Relaxed crystal structures

FeNi6Ga (P4/mmm), relaxed in r2SCAN:
{"group": "P4/mmm", "cell": {"a": 4.985, "c": 3.531}, "sites": [["Fe", "1a", 0, 0, 0], ["Ga", "1c", 0.5, 0.5, 0], ["Ni", "2f", 0, 0.5, 0], ["Ni", "4k", 0.2472, 0.2472, 0.5]]}
